Relaxed structures from a DFT study of Ni on Rh's site at the 1/2⟨110⟩ 60° dislocation in Rh (Fm-3m)

They can include metastable forms and reference structures, such as a clean host or a free molecule. Learned potentials proposed many of the starting structures, and made any amorphous part.

The defect in the dipole's cell (NiRh629), relaxed in PBEsol with the first 429 atoms held:
630
Lattice="40.6923 0 -0.6684 1.2043 26.2167 0.6924 0 0 8.0214" pbc="T T T"
Rh 19.523 1.009 -0.283
Rh 21.156 3.115 -0.21
Rh 19.806 7.525 -0.113
Rh 23.121 18.385 0.141
Rh 27.5 18.365 0.097
Rh 2.021 7.829 0.24
Rh 25.531 20.588 0.215
Rh 30.449 20.615 0.274
Rh 27.092 22.721 0.34
Rh 22.22 22.829 0.285
Rh 23.88 24.935 0.37
Rh 31.973 22.773 0.484
Rh 35.343 20.712 0.672
Rh 36.815 22.917 0.705
Rh 2.701 1.299 0.774
Rh 40.088 20.876 0.786
Rh 41.566 23.092 0.764
Rh 7.524 1.367 0.937
Rh 4.237 3.482 0.891
Rh 40.325 14.306 0.942
Rh 38.699 18.637 0.91
Rh 17.13 1.117 1.041
Rh 12.33 1.321 1.006
Rh 9.119 3.534 1.036
Rh 37.264 16.377 1.008
Rh 21.91 0.917 1.071
Rh 18.78 3.206 1.115
Rh 13.991 3.427 1.091
Rh 5.761 5.64 1.101
Rh 34.191 18.426 1.138
Rh 20.435 5.313 1.179
Rh 15.682 5.508 1.171
Rh 10.679 5.668 1.161
Rh 17.535 7.624 1.223
Rh 13.092 7.872 1.235
Rh 8.712 7.89 1.279
Rh 19.139 9.757 1.275
Rh 14.644 9.988 1.295
Rh 10.167 10.113 1.344
Rh 20.701 11.896 1.32
Rh 16.198 12.118 1.341
Rh 4.257 7.856 1.431
Rh 5.706 10.07 1.444
Rh 7.198 12.293 1.428
Rh 11.697 12.292 1.371
Rh 22.263 14.033 1.359
Rh 17.765 14.255 1.383
Rh 13.247 14.443 1.402
Rh 8.709 14.504 1.432
Rh 23.808 16.174 1.398
Rh 19.325 16.389 1.43
Rh 14.805 16.59 1.442
Rh 29.72 18.397 1.384
Rh 2.382 25.305 1.436
Rh 2.685 12.212 1.54
Rh 4.172 14.444 1.496
Rh 1.112 16.556 1.548
Rh 5.676 16.668 1.478
Rh 10.244 16.691 1.451
Rh 25.307 18.332 1.461
Rh 20.916 18.511 1.486
Rh 16.405 18.732 1.489
Rh 2.59 18.792 1.498
Rh 7.199 18.879 1.478
Rh 11.812 18.861 1.483
Rh 22.987 20.644 1.546
Rh 18.137 20.854 1.539
Rh 4.077 21.012 1.474
Rh 13.427 21.012 1.526
Rh 8.749 21.069 1.501
Rh 5.6 23.218 1.488
Rh 7.151 25.407 1.544
Rh 1.209 9.975 1.613
Rh 28.017 20.592 1.568
Rh 24.642 22.739 1.644
Rh 19.818 22.943 1.608
Rh 15.054 23.141 1.586
Rh 10.326 23.24 1.551
Rh 11.919 25.398 1.622
Rh 32.883 20.661 1.745
Rh 29.538 22.744 1.726
Rh 26.279 24.889 1.735
Rh 21.478 25.03 1.687
Rh 16.687 25.248 1.658
Rh 34.413 22.821 1.972
Rh 0.304 1.219 2.051
Rh 1.797 3.434 2.077
Rh 37.731 20.793 2.1
Rh 39.194 23.009 2.075
Rh 40.692 25.222 2.07
Rh 5.11 1.342 2.204
Rh 40.986 18.722 2.196
Rh 9.931 1.367 2.315
Rh 6.673 3.512 2.323
Rh 3.327 5.594 2.303
Rh 41.111 12.137 2.288
Rh 39.531 16.474 2.272
Rh 36.434 18.532 2.334
Rh 19.523 1.009 2.391
Rh 14.732 1.227 2.363
Rh 16.392 3.313 2.441
Rh 11.568 3.517 2.406
Rh 21.156 3.115 2.464
Rh 18.073 5.403 2.511
Rh 13.223 5.612 2.504
Rh 8.193 5.663 2.482
Rh 19.806 7.525 2.561
Rh 15.296 7.746 2.563
Rh 10.905 7.923 2.589
Rh 16.886 9.868 2.619
Rh 31.955 18.4 2.62
Rh 6.492 7.859 2.666
Rh 7.936 10.096 2.723
Rh 12.404 10.082 2.652
Rh 18.446 12.002 2.666
Rh 13.949 12.223 2.691
Rh 9.446 12.31 2.731
Rh 20.013 14.139 2.709
Rh 15.511 14.36 2.73
Rh 4.946 12.263 2.812
Rh 6.442 14.485 2.795
Rh 10.978 14.492 2.751
Rh 21.568 16.268 2.755
Rh 17.072 16.499 2.775
Rh 3.393 16.621 2.843
Rh 7.96 16.694 2.798
Rh 12.528 16.655 2.783
Rh 23.121 18.385 2.815
Rh 27.5 18.365 2.771
Rh 18.676 18.633 2.826
Rh 4.893 18.845 2.82
Rh 14.114 18.809 2.823
Rh 9.506 18.885 2.816
Rh 1.739 20.95 2.801
Rh 6.413 21.054 2.822
Rh 3.238 23.165 2.794
Rh 4.764 25.371 2.82
Rh 2.021 7.829 2.913
Rh 3.464 10.04 2.855
Rh 1.901 14.385 2.884
Rh 25.531 20.588 2.889
Rh 30.449 20.615 2.948
Rh 20.527 20.749 2.879
Rh 15.775 20.943 2.871
Rh 11.086 21.055 2.852
Rh 17.43 23.051 2.935
Rh 7.963 23.243 2.859
Rh 12.687 23.206 2.908
Rh 9.538 25.418 2.928
Rh 27.092 22.721 3.014
Rh 22.22 22.829 2.959
Rh 23.88 24.935 3.044
Rh 19.08 25.14 3.009
Rh 14.3 25.339 2.979
Rh 31.973 22.773 3.157
Rh 35.343 20.712 3.346
Rh 2.701 1.299 3.447
Rh 36.815 22.917 3.379
Rh 41.566 23.092 3.438
Rh 40.088 20.876 3.459
Rh 7.524 1.367 3.611
Rh 4.237 3.482 3.565
Rh 40.325 14.306 3.616
Rh 38.699 18.637 3.584
Rh 21.91 0.917 3.744
Rh 17.13 1.117 3.714
Rh 12.33 1.321 3.679
Rh 9.119 3.534 3.71
Rh 37.264 16.377 3.682
Rh 18.78 3.206 3.788
Rh 13.991 3.427 3.765
Rh 15.682 5.508 3.845
Rh 5.761 5.64 3.775
Rh 10.679 5.668 3.835
Rh 34.191 18.426 3.811
Rh 20.435 5.313 3.852
Rh 17.535 7.624 3.897
Rh 13.092 7.872 3.909
Rh 19.139 9.757 3.949
Rh 8.712 7.89 3.953
Rh 14.644 9.988 3.969
Rh 10.167 10.113 4.018
Rh 20.7 11.896 3.994
Rh 16.198 12.118 4.015
Rh 11.697 12.292 4.044
Rh 22.263 14.033 4.033
Rh 4.257 7.856 4.105
Rh 5.706 10.07 4.117
Rh 7.198 12.293 4.102
Rh 17.765 14.255 4.057
Rh 13.247 14.443 4.076
Rh 8.709 14.504 4.106
Rh 23.808 16.174 4.072
Rh 19.325 16.389 4.104
Rh 14.805 16.59 4.116
Rh 10.244 16.691 4.125
Rh 25.307 18.332 4.135
Rh 29.72 18.397 4.058
Rh 4.077 21.012 4.148
Rh 2.382 25.305 4.11
Rh 2.685 12.212 4.213
Rh 4.172 14.444 4.17
Rh 1.112 16.556 4.222
Rh 5.676 16.668 4.152
Rh 20.916 18.511 4.16
Rh 16.405 18.732 4.162
Rh 2.59 18.792 4.172
Rh 7.199 18.879 4.152
Rh 11.812 18.861 4.156
Rh 22.987 20.644 4.22
Rh 28.017 20.592 4.242
Rh 18.137 20.854 4.213
Rh 13.427 21.012 4.2
Rh 8.749 21.069 4.175
Rh 5.6 23.218 4.161
Rh 10.326 23.24 4.225
Rh 7.151 25.407 4.217
Rh 1.209 9.975 4.286
Rh 24.642 22.739 4.318
Rh 19.818 22.943 4.282
Rh 15.054 23.141 4.26
Rh 16.687 25.248 4.332
Rh 11.919 25.398 4.295
Rh 32.883 20.661 4.419
Rh 29.538 22.744 4.4
Rh 26.279 24.889 4.408
Rh 21.478 25.03 4.36
Rh 34.413 22.821 4.646
Rh 0.304 1.219 4.725
Rh 39.194 23.009 4.749
Rh 40.692 25.222 4.744
Rh 1.797 3.434 4.751
Rh 37.731 20.793 4.774
Rh 5.11 1.342 4.877
Rh 39.531 16.474 4.946
Rh 40.986 18.722 4.87
Rh 14.732 1.227 5.036
Rh 9.931 1.367 4.989
Rh 6.672 3.512 4.996
Rh 3.327 5.594 4.977
Rh 41.111 12.137 4.962
Rh 36.434 18.532 5.008
Rh 19.523 1.009 5.065
Rh 21.156 3.115 5.138
Rh 16.392 3.313 5.115
Rh 11.568 3.517 5.079
Rh 18.073 5.403 5.184
Rh 13.223 5.612 5.177
Rh 8.193 5.663 5.156
Rh 19.806 7.525 5.234
Rh 15.296 7.746 5.237
Rh 6.492 7.859 5.34
Rh 10.905 7.923 5.263
Rh 16.886 9.868 5.293
Rh 12.404 10.082 5.325
Rh 18.446 12.002 5.34
Rh 31.955 18.4 5.294
Rh 7.936 10.096 5.397
Rh 13.949 12.223 5.365
Rh 9.446 12.31 5.404
Rh 20.013 14.139 5.382
Rh 15.511 14.36 5.403
Rh 10.978 14.492 5.425
Rh 21.568 16.268 5.429
Rh 17.072 16.499 5.448
Rh 27.5 18.365 5.445
Rh 3.464 10.04 5.529
Rh 4.946 12.263 5.486
Rh 6.442 14.485 5.469
Rh 3.393 16.621 5.517
Rh 7.96 16.694 5.472
Rh 12.528 16.655 5.456
Rh 23.121 18.385 5.488
Rh 18.676 18.633 5.5
Rh 4.893 18.845 5.494
Rh 14.114 18.809 5.497
Rh 9.506 18.885 5.49
Rh 1.739 20.95 5.475
Rh 15.775 20.943 5.544
Rh 6.413 21.054 5.496
Rh 11.086 21.055 5.526
Rh 3.238 23.165 5.468
Rh 7.963 23.243 5.533
Rh 4.764 25.371 5.494
Rh 2.021 7.829 5.587
Rh 1.901 14.385 5.557
Rh 25.531 20.588 5.563
Rh 30.449 20.615 5.622
Rh 20.527 20.749 5.552
Rh 22.22 22.829 5.633
Rh 17.43 23.051 5.608
Rh 12.687 23.206 5.582
Rh 9.538 25.418 5.602
Rh 27.091 22.721 5.688
Rh 23.88 24.935 5.718
Rh 19.08 25.14 5.682
Rh 14.3 25.339 5.653
Rh 31.973 22.773 5.831
Rh 35.343 20.712 6.02
Rh 2.701 1.299 6.121
Rh 40.088 20.876 6.133
Rh 36.815 22.917 6.052
Rh 41.566 23.092 6.112
Rh 4.237 3.482 6.239
Rh 7.524 1.367 6.284
Rh 40.325 14.306 6.29
Rh 38.699 18.637 6.258
Rh 21.91 0.917 6.418
Rh 17.13 1.117 6.388
Rh 12.33 1.321 6.353
Rh 13.991 3.427 6.438
Rh 9.119 3.534 6.383
Rh 5.761 5.64 6.449
Rh 37.264 16.377 6.356
Rh 18.78 3.206 6.462
Rh 20.435 5.313 6.526
Rh 15.682 5.508 6.518
Rh 10.679 5.668 6.509
Rh 34.191 18.426 6.485
Rh 17.535 7.624 6.571
Rh 8.712 7.89 6.627
Rh 13.092 7.872 6.583
Rh 19.139 9.757 6.622
Rh 14.644 9.988 6.643
Rh 10.167 10.113 6.691
Rh 20.701 11.896 6.667
Rh 16.198 12.118 6.689
Rh 11.697 12.292 6.718
Rh 22.263 14.033 6.706
Rh 17.765 14.255 6.731
Rh 23.808 16.174 6.746
Rh 29.72 18.397 6.731
Rh 4.257 7.856 6.778
Rh 5.706 10.071 6.791
Rh 7.198 12.293 6.775
Rh 4.172 14.444 6.843
Rh 13.247 14.443 6.75
Rh 8.709 14.504 6.78
Rh 19.325 16.389 6.778
Rh 14.805 16.59 6.79
Rh 5.676 16.668 6.826
Rh 10.244 16.691 6.799
Rh 25.307 18.332 6.808
Rh 20.916 18.511 6.834
Rh 16.405 18.732 6.836
Rh 2.59 18.792 6.846
Rh 7.199 18.879 6.826
Rh 11.812 18.861 6.83
Rh 4.077 21.012 6.821
Rh 8.749 21.069 6.848
Rh 5.6 23.218 6.835
Rh 2.382 25.305 6.784
Rh 2.685 12.212 6.887
Rh 1.112 16.556 6.895
Rh 22.987 20.644 6.893
Rh 28.017 20.592 6.915
Rh 18.137 20.854 6.886
Rh 13.427 21.012 6.874
Rh 15.054 23.141 6.934
Rh 10.326 23.24 6.898
Rh 7.151 25.407 6.891
Rh 1.209 9.975 6.96
Rh 24.642 22.739 6.991
Rh 19.818 22.943 6.956
Rh 21.478 25.03 7.035
Rh 16.687 25.248 7.006
Rh 11.919 25.398 6.969
Rh 32.883 20.661 7.092
Rh 29.538 22.743 7.074
Rh 26.279 24.889 7.082
Rh 34.413 22.821 7.319
Rh 0.304 1.219 7.398
Rh 1.797 3.434 7.424
Rh 37.731 20.793 7.447
Rh 39.194 23.009 7.422
Rh 40.692 25.222 7.417
Rh 40.986 18.722 7.544
Rh 5.11 1.342 7.551
Rh 41.111 12.137 7.635
Rh 39.531 16.474 7.62
Rh 14.732 1.227 7.71
Rh 9.931 1.367 7.662
Rh 6.672 3.512 7.67
Rh 3.327 5.594 7.651
Rh 36.434 18.532 7.681
Rh 16.392 3.313 7.788
Rh 11.568 3.517 7.753
Rh 8.193 5.663 7.829
Rh 18.073 5.403 7.858
Rh 13.223 5.612 7.851
Rh 15.296 7.746 7.911
Rh 10.905 7.924 7.936
Rh 6.492 7.859 8.014
Rh 16.886 9.868 7.967
Rh 12.404 10.082 7.999
Rh 18.446 12.002 8.014
Rh 13.949 12.223 8.038
Rh 31.955 18.4 7.967
Rh 7.936 10.096 8.07
Rh 9.446 12.31 8.078
Rh 20.013 14.139 8.057
Rh 15.511 14.36 8.078
Rh 6.442 14.485 8.143
Rh 10.978 14.492 8.1
Rh 21.568 16.268 8.102
Rh 17.072 16.499 8.123
Rh 7.96 16.694 8.146
Rh 12.528 16.655 8.131
Rh 1.739 20.95 8.149
Rh 3.238 23.165 8.142
Rh 3.464 10.04 8.202
Rh 4.946 12.263 8.16
Rh 1.901 14.385 8.232
Rh 3.393 16.621 8.191
Rh 18.676 18.633 8.174
Rh 4.893 18.845 8.168
Rh 14.114 18.809 8.171
Rh 9.506 18.885 8.164
Rh 20.527 20.749 8.227
Rh 15.775 20.943 8.219
Rh 6.413 21.054 8.171
Rh 11.086 21.055 8.2
Rh 7.963 23.243 8.207
Rh 4.764 25.371 8.168
Rh 17.43 23.051 8.283
Rh 12.687 23.206 8.256
Rh 14.3 25.339 8.327
Rh 9.538 25.418 8.276
Rh 19.08 25.14 8.357
Rh 39.639 9.877 -0.3
Rh 29.059 0.849 -0.169
Rh 24.292 0.859 -0.246
Rh 25.885 3.016 -0.176
Rh 22.784 5.244 -0.151
Rh 38.202 7.617 -0.203
Rh 35.097 9.697 -0.171
Rh 36.579 11.948 -0.234
Rh 33.526 14.042 -0.163
Rh 33.827 0.952 -0.062
Rh 30.611 3.04 -0.111
Rh 35.334 3.165 -0.057
Rh 27.464 5.188 -0.124
Rh 32.126 5.259 -0.089
Rh 36.812 5.379 -0.078
Rh 24.401 7.395 -0.107
Rh 29.031 7.377 -0.092
Rh 33.603 7.464 -0.113
Rh 25.97 9.564 -0.076
Rh 30.541 9.572 -0.094
Rh 21.407 9.666 -0.067
Rh 27.504 11.748 -0.056
Rh 32.038 11.808 -0.119
Rh 29.015 13.96 -0.052
Rh 38.6 1.124 0.006
Rh 40.087 3.338 0.002
Rh 22.965 11.812 -0.027
Rh 24.515 13.963 0.005
Rh 26.046 16.141 0.032
Rh 28.686 24.89 0.439
Rh 33.509 24.956 0.602
Rh 0.866 5.543 0.702
Rh 38.301 25.131 0.701
Rh 40.468 7.722 1.048
Rh 38.845 12.042 1.031
Rh 26.678 0.843 1.122
Rh 23.523 3.05 1.141
Rh 37.371 9.78 1.109
Rh 35.79 14.112 1.095
Rh 31.446 0.887 1.229
Rh 28.252 3.019 1.19
Rh 25.127 5.202 1.197
Rh 29.806 5.213 1.227
Rh 34.465 5.309 1.248
Rh 22.098 7.447 1.226
Rh 26.71 7.37 1.233
Ni 31.317 7.41 1.229
Rh 35.913 7.534 1.185
Rh 32.811 9.624 1.206
Rh 34.307 11.864 1.166
Rh 31.266 13.989 1.237
Rh 32.747 16.214 1.195
Rh 36.209 1.034 1.311
Rh 32.969 3.094 1.255
Rh 37.707 3.247 1.306
Rh 39.17 5.462 1.281
Rh 23.685 9.6 1.267
Rh 28.256 9.557 1.251
Rh 25.235 11.763 1.298
Rh 29.772 11.766 1.254
Rh 26.766 13.943 1.319
Rh 28.276 16.158 1.327
Rh 31.1 24.914 1.846
Rh 35.905 25.036 1.998
Rh 24.292 0.859 2.427
Rh 39.639 9.877 2.374
Rh 36.579 11.948 2.44
Rh 38.058 14.211 2.351
Rh 35.003 16.278 2.437
Rh 29.059 0.849 2.506
Rh 25.885 3.016 2.499
Rh 22.785 5.244 2.523
Rh 27.464 5.188 2.548
Rh 33.6 7.464 2.54
Rh 38.202 7.618 2.472
Rh 35.096 9.697 2.501
Rh 33.526 14.041 2.511
Rh 33.827 0.952 2.613
Rh 30.611 3.04 2.561
Rh 35.335 3.165 2.617
Rh 32.126 5.258 2.566
Rh 36.812 5.379 2.595
Rh 24.401 7.395 2.567
Rh 29.03 7.376 2.562
Rh 25.97 9.564 2.598
Rh 30.541 9.571 2.561
Rh 21.407 9.666 2.607
Rh 27.504 11.748 2.617
Rh 22.965 11.812 2.647
Rh 32.039 11.808 2.553
Rh 29.015 13.96 2.622
Rh 30.506 16.184 2.606
Rh 38.599 1.124 2.68
Rh 40.087 3.338 2.676
Rh 24.515 13.964 2.679
Rh 26.045 16.141 2.706
Rh 28.686 24.889 3.112
Rh 33.509 24.956 3.276
Rh 0.866 5.543 3.376
Rh 38.301 25.132 3.375
Rh 40.468 7.723 3.722
Rh 38.845 12.043 3.705
Rh 26.673 0.838 3.796
Rh 23.523 3.05 3.815
Rh 37.372 9.781 3.782
Rh 34.309 11.868 3.84
Rh 35.793 14.117 3.769
Rh 31.445 0.886 3.902
Rh 28.248 3.014 3.864
Rh 32.968 3.099 3.924
Rh 25.126 5.201 3.871
Rh 29.8 5.205 3.899
Rh 34.466 5.308 3.922
Rh 22.099 7.447 3.9
Rh 26.715 7.37 3.903
Rh 31.317 7.41 3.894
Rh 35.908 7.533 3.854
Rh 23.686 9.6 3.941
Rh 28.256 9.557 3.925
Rh 32.815 9.63 3.878
Rh 29.772 11.762 3.924
Rh 31.267 13.991 3.911
Rh 32.747 16.214 3.869
Rh 36.209 1.034 3.985
Rh 37.707 3.247 3.979
Rh 39.17 5.463 3.955
Rh 25.235 11.763 3.972
Rh 26.766 13.944 3.994
Rh 28.276 16.157 4.001
Rh 31.099 24.913 4.519
Rh 35.904 25.037 4.672
Rh 39.638 9.876 5.048
Rh 38.058 14.211 5.025
Rh 24.291 0.858 5.101
Rh 38.193 7.618 5.146
Rh 36.579 11.948 5.114
Rh 35.003 16.279 5.112
Rh 29.059 0.849 5.179
Rh 25.886 3.016 5.172
Rh 30.61 3.04 5.236
Rh 22.786 5.245 5.197
Rh 27.464 5.188 5.223
Rh 32.133 5.247 5.249
Rh 24.411 7.395 5.24
Rh 29.016 7.378 5.245
Rh 33.616 7.462 5.224
Rh 30.535 9.583 5.245
Rh 35.096 9.698 5.175
Rh 32.039 11.808 5.228
Rh 33.526 14.041 5.184
Rh 33.822 0.961 5.286
Rh 35.336 3.165 5.291
Rh 36.813 5.378 5.27
Rh 25.969 9.564 5.272
Rh 21.407 9.666 5.281
Rh 27.503 11.748 5.291
Rh 22.965 11.812 5.321
Rh 29.018 13.95 5.295
Rh 30.506 16.182 5.28
Rh 38.6 1.124 5.354
Rh 40.088 3.338 5.35
Rh 24.515 13.964 5.353
Rh 26.045 16.141 5.38
Rh 28.685 24.889 5.786
Rh 33.509 24.958 5.949
Rh 0.866 5.544 6.049
Rh 38.301 25.132 6.048
Rh 40.467 7.722 6.395
Rh 38.845 12.043 6.379
Rh 35.793 14.117 6.442
Rh 26.673 0.838 6.468
Rh 23.523 3.05 6.489
Rh 28.248 3.014 6.538
Rh 25.125 5.201 6.545
Rh 35.909 7.533 6.537
Rh 37.372 9.781 6.457
Rh 34.309 11.868 6.514
Rh 32.747 16.214 6.543
Rh 31.445 0.886 6.577
Rh 32.968 3.099 6.606
Rh 29.8 5.206 6.577
Rh 34.466 5.308 6.595
Rh 39.17 5.462 6.628
Rh 22.099 7.447 6.573
Rh 26.714 7.371 6.586
Rh 31.318 7.41 6.585
Rh 23.685 9.6 6.614
Rh 28.256 9.557 6.599
Rh 32.815 9.631 6.556
Rh 25.235 11.762 6.646
Rh 29.772 11.762 6.606
Rh 31.267 13.991 6.586
Rh 36.209 1.034 6.658
Rh 37.707 3.247 6.654
Rh 26.766 13.944 6.666
Rh 28.276 16.157 6.673
Rh 31.1 24.913 7.193
Rh 35.904 25.037 7.345
Rh 38.058 14.211 7.699
Rh 35.003 16.278 7.786
Rh 30.506 16.184 7.954

The defect in the perfect supercell (NiRh242), relaxed in PBEsol with the first 39 atoms held:
243
Lattice="20.8401 0 1.3369 11.5778 19.6482 1.3369 0 0 8.0214" pbc="T T T"
Rh 6.947 6.549 1.337
Rh 8.49 8.733 1.337
Rh 7.719 4.366 2.674
Rh 9.262 6.549 2.674
Rh 6.175 8.733 2.674
Rh 10.806 8.733 2.674
Rh 24.699 8.733 2.674
Rh 16.981 10.916 2.674
Rh 21.612 10.916 2.674
Rh 18.525 13.099 2.674
Rh 20.068 15.282 2.674
Rh 6.947 6.549 4.011
Rh 8.49 8.733 4.011
Rh 19.296 10.916 4.011
Rh 20.84 13.099 4.011
Rh 7.719 4.366 5.348
Rh 9.262 6.549 5.348
Rh 6.175 8.733 5.348
Rh 10.806 8.733 5.348
Rh 24.699 8.733 5.348
Rh 16.981 10.916 5.348
Rh 21.612 10.916 5.348
Rh 18.525 13.099 5.348
Rh 20.068 15.282 5.348
Rh 6.947 6.549 6.685
Rh 8.49 8.733 6.685
Rh 19.296 10.916 6.685
Rh 20.84 13.099 6.685
Rh 7.719 4.366 8.021
Rh 9.262 6.549 8.021
Rh 6.175 8.733 8.021
Rh 10.806 8.733 8.021
Rh 24.699 8.733 8.021
Rh 16.981 10.916 8.021
Rh 21.612 10.916 8.021
Rh 18.525 13.099 8.021
Rh 20.068 15.282 8.021
Rh 19.296 10.916 9.358
Rh 20.84 13.099 9.358
Rh 2.307 0.001 1.333
Rh 6.945 0 1.337
Rh 11.58 0 1.337
Rh 16.226 0 1.328
Rh 3.858 2.184 1.336
Rh 8.491 2.183 1.337
Rh 13.125 2.183 1.337
Rh 17.759 2.168 1.328
Rh 5.403 4.367 1.337
Rh 10.035 4.366 1.337
Rh 14.667 4.364 1.337
Rh 11.578 6.549 1.337
Rh 16.21 6.548 1.337
Rh 13.122 8.733 1.337
Rh 10.034 10.917 1.337
Rh 14.665 10.917 1.337
Rh 11.577 13.101 1.337
Rh 13.12 15.285 1.337
Rh 4.619 0.001 2.674
Rh 9.264 0 2.674
Rh 13.903 0.001 2.67
Rh 18.524 0.001 2.664
Rh 1.541 2.182 2.674
Rh 6.173 2.182 2.674
Rh 10.808 2.183 2.674
Rh 15.442 2.181 2.674
Rh 20.066 2.18 2.672
Rh 3.087 4.366 2.674
Rh 12.351 4.366 2.674
Rh 16.985 4.358 2.67
Rh 21.611 4.365 2.674
Rh 4.631 6.55 2.674
Rh 13.894 6.549 2.674
Rh 18.526 6.548 2.673
Rh 23.156 6.549 2.675
Rh 15.438 8.731 2.674
Rh 20.068 8.732 2.674
Rh 7.718 10.917 2.674
Rh 12.349 10.919 2.674
Rh 26.243 10.917 2.673
Rh 9.261 13.101 2.673
Rh 13.892 13.101 2.674
Rh 23.157 13.1 2.673
Rh 27.787 13.1 2.674
Rh 10.803 15.291 2.669
Rh 15.436 15.283 2.674
Rh 24.7 15.283 2.674
Rh 29.331 15.286 2.673
Rh 12.345 17.469 2.674
Rh 16.979 17.466 2.675
Rh 21.613 17.465 2.674
Rh 26.246 17.468 2.673
Rh 30.868 17.482 2.665
Rh 2.306 0.001 4.015
Rh 6.946 0.001 4.01
Rh 11.59 0 4.01
Rh 16.213 0.003 4.01
Rh 20.836 0 4.011
Rh 3.858 2.184 4.011
Rh 8.491 2.183 4.011
Rh 13.124 2.183 4.011
Rh 17.753 2.18 4.011
Rh 5.403 4.367 4.011
Rh 10.035 4.366 4.011
Rh 14.666 4.365 4.011
Rh 19.296 4.364 4.011
Rh 16.213 6.538 4.011
Rh 20.84 6.549 4.011
Rh 11.578 6.55 4.011
Rh 13.122 8.733 4.011
Rh 17.752 8.73 4.011
Rh 22.384 8.733 4.011
Rh 10.035 10.919 4.011
Rh 14.665 10.916 4.011
Rh 23.928 10.916 4.011
Rh 11.574 13.111 4.011
Rh 16.209 13.099 4.011
Rh 25.472 13.1 4.011
Rh 13.121 15.285 4.011
Rh 17.752 15.282 4.011
Rh 22.384 15.282 4.011
Rh 27.016 15.285 4.01
Rh 14.663 17.466 4.011
Rh 19.296 17.466 4.011
Rh 23.929 17.465 4.01
Rh 28.561 17.47 4.008
Rh 4.629 0.001 5.347
Rh 9.265 0 5.347
Rh 1.541 2.182 5.349
Rh 6.174 2.183 5.348
Rh 10.808 2.183 5.347
Rh 15.441 2.181 5.347
Rh 3.087 4.366 5.348
Rh 12.351 4.366 5.348
Rh 21.611 4.365 5.348
Rh 4.63 6.549 5.348
Rh 13.895 6.549 5.347
Rh 18.526 6.548 5.348
Rh 23.156 6.549 5.347
Rh 15.438 8.731 5.347
Rh 20.068 8.732 5.348
Rh 7.719 10.917 5.348
Rh 12.349 10.918 5.347
Rh 26.243 10.916 5.348
Rh 9.261 13.101 5.348
Rh 13.893 13.101 5.347
Rh 23.156 13.099 5.348
Rh 27.787 13.101 5.347
Rh 15.436 15.284 5.348
Rh 24.7 15.283 5.347
Rh 29.331 15.286 5.347
Rh 12.345 17.469 5.347
Rh 16.98 17.466 5.347
Rh 21.614 17.466 5.348
Rh 26.246 17.467 5.347
Rh 30.874 17.47 5.347
Rh 13.902 0 5.352
Rh 18.525 0.001 5.357
Rh 20.065 2.18 5.35
Rh 16.984 4.358 5.352
Rh 10.802 15.291 5.351
Rh 2.312 0.002 6.685
Rh 6.946 0 6.685
Rh 11.58 0 6.684
Rh 16.225 0 6.693
Rh 20.823 0.001 6.694
Rh 3.857 2.183 6.685
Rh 8.491 2.183 6.684
Rh 13.124 2.183 6.685
Rh 17.759 2.168 6.693
Rh 5.403 4.366 6.685
Rh 10.035 4.366 6.684
Rh 14.667 4.365 6.684
Rh 19.296 4.363 6.686
Rh 11.579 6.549 6.684
Rh 16.21 6.548 6.684
Rh 20.84 6.549 6.684
Rh 13.122 8.733 6.684
Rh 17.753 8.732 6.684
Rh 22.384 8.732 6.685
Rh 10.034 10.917 6.684
Rh 14.665 10.916 6.684
Rh 23.928 10.916 6.685
Rh 11.577 13.102 6.684
Rh 16.209 13.1 6.684
Rh 25.472 13.1 6.684
Rh 13.12 15.285 6.684
Rh 17.752 15.283 6.684
Rh 22.384 15.282 6.684
Rh 27.016 15.284 6.684
Rh 14.662 17.466 6.685
Rh 19.297 17.466 6.684
Rh 23.929 17.465 6.685
Rh 28.561 17.471 6.686
Rh 4.63 0.001 8.022
Rh 9.263 0 8.021
Rh 13.898 0 8.021
Ni 18.525 0.001 8.02
Rh 1.541 2.182 8.021
Rh 6.174 2.183 8.021
Rh 10.808 2.183 8.022
Rh 15.443 2.18 8.021
Rh 20.059 2.172 8.021
Rh 3.087 4.366 8.022
Rh 12.351 4.366 8.021
Rh 16.983 4.363 8.022
Rh 21.607 4.36 8.022
Rh 4.63 6.55 8.021
Rh 13.894 6.549 8.021
Rh 18.525 6.547 8.021
Rh 23.152 6.544 8.021
Rh 15.438 8.732 8.021
Rh 20.068 8.732 8.021
Rh 7.719 10.917 8.022
Rh 12.349 10.917 8.021
Rh 26.244 10.918 8.022
Rh 9.262 13.102 8.021
Rh 13.892 13.1 8.021
Rh 23.157 13.1 8.022
Rh 27.787 13.1 8.021
Rh 10.803 15.287 8.021
Rh 15.436 15.283 8.021
Rh 24.7 15.283 8.021
Rh 29.331 15.286 8.022
Rh 12.344 17.47 8.021
Rh 16.979 17.466 8.021
Rh 21.613 17.465 8.021
Rh 26.246 17.467 8.022
Rh 30.868 17.482 8.03
Rh 20.824 0.002 9.349
Rh 19.296 4.364 9.357
Rh 20.84 6.549 9.358
Rh 17.753 8.732 9.358
Rh 22.383 8.732 9.358
Rh 23.928 10.916 9.358
Rh 16.209 13.1 9.358
Rh 25.475 13.105 9.358
Rh 17.752 15.283 9.358
Rh 22.384 15.283 9.358
Rh 27.02 15.29 9.358
Rh 14.663 17.466 9.358
Rh 19.296 17.465 9.358
Rh 23.93 17.466 9.358
Rh 28.567 17.479 9.358
